Relaxed structures from a DFT study of O on N's site next to P on Si's site in Si3N4 (P63/m)

They can include metastable forms, forms that only their symmetry keeps from distorting, and reference structures, such as a clean host or a free molecule. Many lattices were held, and may come from another functional. Learned potentials proposed many of the starting structures, and made any amorphous part.

A supercell with the defect (47 N, 1 O, 1 P and 35 Si atoms, charge -2), relaxed in r2SCAN:
84
Lattice="3.8027 -6.5865 -5.8122 3.8027 6.5865 -5.8122 7.6055 0 5.8122" pbc="T T T"
N 9.981 -0.211 -9.452
N 6.211 -1.97 -9.429
N 6.622 2.148 -9.438
Si 5.402 -1.525 -7.975
Si 10.025 -1.154 -7.995
Si 7.406 2.675 -7.985
Si 5.171 1.162 -6.552
Si 7.839 -2.711 -6.545
N 6.247 -1.979 -6.533
N 9.979 -0.204 -6.535
Si 9.81 1.522 -6.527
N 6.592 2.156 -6.544
N 5.193 -4.619 -5.094
Si 3.604 -3.913 -5.084
N 3.825 -2.197 -5.071
N 8.617 -2.166 -5.081
N 11.403 -2.159 -5.053
Si 5.413 -1.513 -5.084
Si 13 -1.514 -5.081
Si 10.012 -1.139 -5.073
N 5.208 0.212 -5.109
N 12.843 0.206 -5.079
N 8.957 1.978 -5.086
Si 7.376 2.679 -5.084
O 7.397 4.312 -5.101
N 4.759 4.442 -5.09
Si 6.196 5.418 -5.088
Si 5.153 1.166 -3.655
N 3.775 2.207 -3.669
Si 6.02 -5.07 -3.636
N 7.595 -4.383 -3.614
N 10.383 -4.395 -3.629
Si 7.822 -2.674 -3.625
N 6.246 -1.954 -3.636
N 9.978 -0.187 -3.623
Si 12.809 1.142 -3.631
Si 9.815 1.57 -3.619
N 11.436 2.148 -3.63
N 6.568 2.18 -3.634
Si 3.989 3.922 -3.64
N 10.06 4.427 -3.499
N 5.106 0.21 -2.253
N 5.189 -4.615 -2.176
Si 11.2 -3.916 -2.18
N 3.839 -2.205 -2.151
N 8.678 -2.229 -2.184
N 11.418 -2.195 -2.159
Si 5.421 -1.487 -2.164
Si 2.444 -1.176 -2.168
Si 10.03 -1.156 -2.179
N 12.83 0.196 -2.176
N 8.929 1.93 -2.162
Si 7.379 2.722 -2.182
N 4.803 4.431 -2.195
N 7.603 4.423 -2.214
Si 9.232 5.044 -2.247
N 6.354 -1.86 -0.763
N 3.828 2.177 -0.764
Si 9.003 -5.449 -0.724
N 7.605 -4.42 -0.727
N 10.405 -4.421 -0.722
Si 7.848 -2.717 -0.713
N 2.392 -0.221 -0.721
N 9.998 -0.22 -0.712
Si 5.293 1.103 -0.737
Si 2.251 1.512 -0.733
Si 9.787 1.511 -0.722
N 11.386 2.191 -0.739
N 6.503 2.397 -0.742
Si 11.584 3.924 -0.745
N 10.007 4.623 -0.704
P 6.683 -0.376 0.177
N 8.712 -2.318 0.739
Si 10.017 -1.189 0.736
N 8.959 1.994 0.725
Si 7.368 2.717 0.718
N 5.103 0.251 0.769
Si 7.79 -2.699 2.207
N 9.98 -0.223 2.179
Si 5.169 1.146 2.197
Si 9.795 1.507 2.17
N 5.229 0.205 3.65
N 8.981 1.957 3.635
N 8.691 -2.231 3.656

A supercell with the defect (47 N, 1 O, 1 P and 35 Si atoms, charge -2), relaxed in HSE06:
84
Lattice="3.8027 -6.5865 -5.8122 3.8027 6.5865 -5.8122 7.6055 0 5.8122" pbc="T T T"
N 9.98 -0.211 -9.453
N 6.211 -1.969 -9.43
N 6.621 2.149 -9.439
Si 5.402 -1.526 -7.975
Si 10.025 -1.154 -7.996
Si 7.405 2.676 -7.986
Si 5.169 1.162 -6.552
Si 7.841 -2.713 -6.545
N 6.248 -1.98 -6.534
N 9.979 -0.204 -6.536
Si 9.809 1.523 -6.526
N 6.59 2.157 -6.546
N 5.192 -4.618 -5.093
Si 3.602 -3.911 -5.084
N 3.825 -2.196 -5.073
N 8.618 -2.168 -5.081
N 11.402 -2.16 -5.051
Si 5.414 -1.514 -5.085
Si 12.999 -1.515 -5.081
Si 10.013 -1.138 -5.074
N 5.208 0.212 -5.108
N 12.841 0.206 -5.078
N 8.956 1.979 -5.086
Si 7.373 2.679 -5.084
O 7.39 4.31 -5.098
N 4.757 4.44 -5.091
Si 6.192 5.416 -5.089
Si 5.151 1.166 -3.655
N 3.773 2.207 -3.67
Si 6.019 -5.07 -3.636
N 7.595 -4.384 -3.614
N 10.383 -4.397 -3.628
Si 7.824 -2.676 -3.626
N 6.247 -1.956 -3.638
N 9.979 -0.185 -3.624
Si 12.809 1.142 -3.63
Si 9.815 1.575 -3.619
N 11.437 2.148 -3.63
N 6.567 2.18 -3.634
Si 3.989 3.921 -3.64
N 10.065 4.425 -3.492
N 5.106 0.21 -2.253
N 5.187 -4.616 -2.175
Si 11.198 -3.915 -2.179
N 3.842 -2.205 -2.151
N 8.68 -2.23 -2.186
N 11.418 -2.195 -2.159
Si 5.424 -1.486 -2.167
Si 2.447 -1.175 -2.169
Si 10.032 -1.154 -2.181
N 12.829 0.196 -2.175
N 8.929 1.933 -2.161
Si 7.377 2.722 -2.182
N 4.804 4.43 -2.195
N 7.603 4.422 -2.214
Si 9.232 5.042 -2.244
N 6.361 -1.852 -0.769
N 3.829 2.175 -0.764
Si 9 -5.449 -0.724
N 7.604 -4.419 -0.726
N 10.403 -4.42 -0.722
Si 7.851 -2.715 -0.715
N 2.391 -0.221 -0.721
N 9.997 -0.219 -0.714
Si 5.292 1.103 -0.737
Si 2.25 1.512 -0.732
Si 9.785 1.512 -0.722
N 11.384 2.191 -0.74
N 6.502 2.396 -0.742
Si 11.583 3.923 -0.747
N 10.007 4.623 -0.703
P 6.684 -0.376 0.172
N 8.713 -2.316 0.739
Si 10.018 -1.187 0.735
N 8.958 1.993 0.726
Si 7.366 2.716 0.719
N 5.115 0.251 0.768
Si 7.794 -2.699 2.208
N 9.982 -0.222 2.178
Si 5.17 1.144 2.198
Si 9.794 1.508 2.171
N 8.98 1.959 3.636
N 8.694 -2.23 3.657
N 5.226 0.204 3.651

A supercell with the defect (47 N, 1 O, 1 P and 35 Si atoms, charge -2), relaxed in PBEsol:
84
Lattice="3.8027 -6.5865 -5.8122 3.8027 6.5865 -5.8122 7.6055 0 5.8122" pbc="T T T"
N 9.983 -0.199 -9.452
N 6.221 -1.983 -9.432
N 6.611 2.142 -9.437
Si 5.41 -1.544 -7.973
Si 10.034 -1.143 -7.995
Si 7.389 2.679 -7.985
Si 5.163 1.15 -6.551
Si 7.861 -2.718 -6.544
N 6.259 -1.996 -6.531
N 9.984 -0.193 -6.535
Si 9.803 1.535 -6.526
N 6.577 2.159 -6.543
N 5.182 -4.607 -5.095
Si 3.585 -3.91 -5.084
N 3.825 -2.196 -5.07
N 8.628 -2.162 -5.079
Si 5.422 -1.53 -5.082
Si 13.005 -1.533 -5.083
Si 10.021 -1.125 -5.07
N 5.208 0.197 -5.107
N 12.84 0.19 -5.079
N 8.945 1.983 -5.088
Si 7.364 2.688 -5.084
O 7.425 4.326 -5.101
N 4.777 4.443 -5.095
Si 6.214 5.43 -5.089
N 11.401 -2.163 -5.05
Si 5.147 1.154 -3.655
N 3.776 2.205 -3.672
Si 6.011 -5.056 -3.637
N 7.595 -4.386 -3.616
N 10.368 -4.407 -3.63
Si 7.838 -2.678 -3.624
N 6.255 -1.965 -3.63
N 2.377 -0.209 -3.635
N 9.982 -0.168 -3.622
Si 12.802 1.127 -3.63
Si 9.809 1.596 -3.619
N 11.439 2.15 -3.632
N 6.553 2.184 -3.635
Si 4.008 3.919 -3.643
N 10.048 4.403 -3.526
Si 9.237 5.027 -2.253
N 5.179 -4.603 -2.176
Si 11.182 -3.915 -2.181
N 8.694 -2.232 -2.184
N 11.417 -2.196 -2.159
Si 5.432 -1.5 -2.156
Si 2.454 -1.161 -2.171
Si 10.04 -1.142 -2.181
N 5.106 0.198 -2.246
N 12.828 0.181 -2.174
N 8.913 1.934 -2.159
Si 7.361 2.723 -2.181
N 4.815 4.435 -2.196
N 7.603 4.421 -2.214
N 3.841 -2.203 -2.149
N 3.833 2.169 -0.763
Si 8.992 -5.463 -0.724
N 7.605 -4.422 -0.729
N 10.391 -4.426 -0.723
Si 7.863 -2.719 -0.714
N 6.364 -1.862 -0.747
N 2.392 -0.208 -0.723
N 10.001 -0.208 -0.712
Si 5.284 1.088 -0.73
Si 2.244 1.527 -0.732
Si 9.78 1.524 -0.722
N 11.385 2.19 -0.742
N 6.477 2.401 -0.741
Si 11.599 3.921 -0.749
N 10.014 4.609 -0.711
P 6.695 -0.386 0.204
N 8.729 -2.32 0.739
Si 10.026 -1.176 0.735
N 8.948 2.002 0.725
Si 7.35 2.714 0.719
N 5.087 0.216 0.771
Si 7.8 -2.698 2.201
Si 5.156 1.127 2.196
Si 9.789 1.523 2.17
N 8.701 -2.227 3.648
N 5.226 0.188 3.65
N 8.972 1.969 3.635

A supercell with the defect (47 N, 1 O, 1 P and 35 Si atoms, charge -2), relaxed in RPBE:
84
Lattice="3.8027 -6.5865 -5.8122 3.8027 6.5865 -5.8122 7.6055 0 5.8122" pbc="T T T"
N 9.979 -0.2 -9.451
N 6.221 -1.978 -9.432
N 6.615 2.138 -9.437
N 8.613 -2.148 -8.007
Si 5.41 -1.541 -7.973
Si 10.031 -1.144 -7.994
N 5.228 0.183 -7.986
Si 7.392 2.677 -7.985
Si 7.857 -2.717 -6.544
N 6.259 -1.991 -6.531
N 9.979 -0.195 -6.535
Si 5.166 1.151 -6.55
Si 9.803 1.532 -6.526
N 6.582 2.156 -6.542
N 5.183 -4.611 -5.095
Si 3.589 -3.911 -5.084
N 3.827 -2.196 -5.07
N 8.624 -2.159 -5.079
Si 5.423 -1.526 -5.081
Si 13.006 -1.529 -5.084
Si 10.017 -1.126 -5.07
N 5.213 0.2 -5.106
N 12.845 0.193 -5.079
N 8.946 1.98 -5.087
Si 7.367 2.686 -5.083
O 7.432 4.327 -5.101
N 4.775 4.446 -5.094
Si 6.213 5.428 -5.089
N 11.402 -2.16 -5.05
Si 5.15 1.156 -3.654
N 3.776 2.206 -3.671
Si 6.011 -5.059 -3.636
N 7.595 -4.385 -3.614
N 10.372 -4.406 -3.631
Si 7.835 -2.676 -3.623
N 6.256 -1.959 -3.629
N 9.976 -0.171 -3.621
Si 12.805 1.129 -3.63
Si 9.808 1.592 -3.618
N 11.438 2.148 -3.629
N 6.558 2.181 -3.634
Si 4.006 3.921 -3.642
N 10.044 4.409 -3.535
Si 9.24 5.029 -2.256
N 5.179 -4.608 -2.175
Si 11.185 -3.916 -2.181
N 8.69 -2.229 -2.182
N 11.418 -2.196 -2.159
Si 5.431 -1.498 -2.154
Si 2.451 -1.163 -2.171
Si 10.038 -1.144 -2.181
N 5.105 0.2 -2.247
N 8.912 1.929 -2.159
Si 7.363 2.723 -2.18
N 7.604 4.423 -2.214
N 3.84 -2.203 -2.149
N 3.832 2.169 -0.762
Si 8.996 -5.462 -0.725
N 7.605 -4.423 -0.729
N 10.396 -4.429 -0.723
Si 7.86 -2.719 -0.713
N 6.356 -1.87 -0.743
N 2.387 -0.21 -0.723
N 9.999 -0.21 -0.712
Si 5.288 1.087 -0.728
Si 2.244 1.523 -0.732
Si 9.782 1.522 -0.722
N 11.386 2.19 -0.74
N 6.478 2.404 -0.741
Si 11.598 3.923 -0.749
N 10.015 4.613 -0.712
P 6.699 -0.381 0.201
N 8.729 -2.324 0.74
Si 10.024 -1.179 0.736
N 8.949 2.001 0.725
Si 7.352 2.716 0.719
N 5.081 0.213 0.773
Si 7.795 -2.697 2.202
N 9.977 -0.211 2.177
Si 5.159 1.129 2.195
Si 9.79 1.52 2.17
N 8.696 -2.224 3.648
N 5.234 0.19 3.648
N 8.972 1.964 3.635
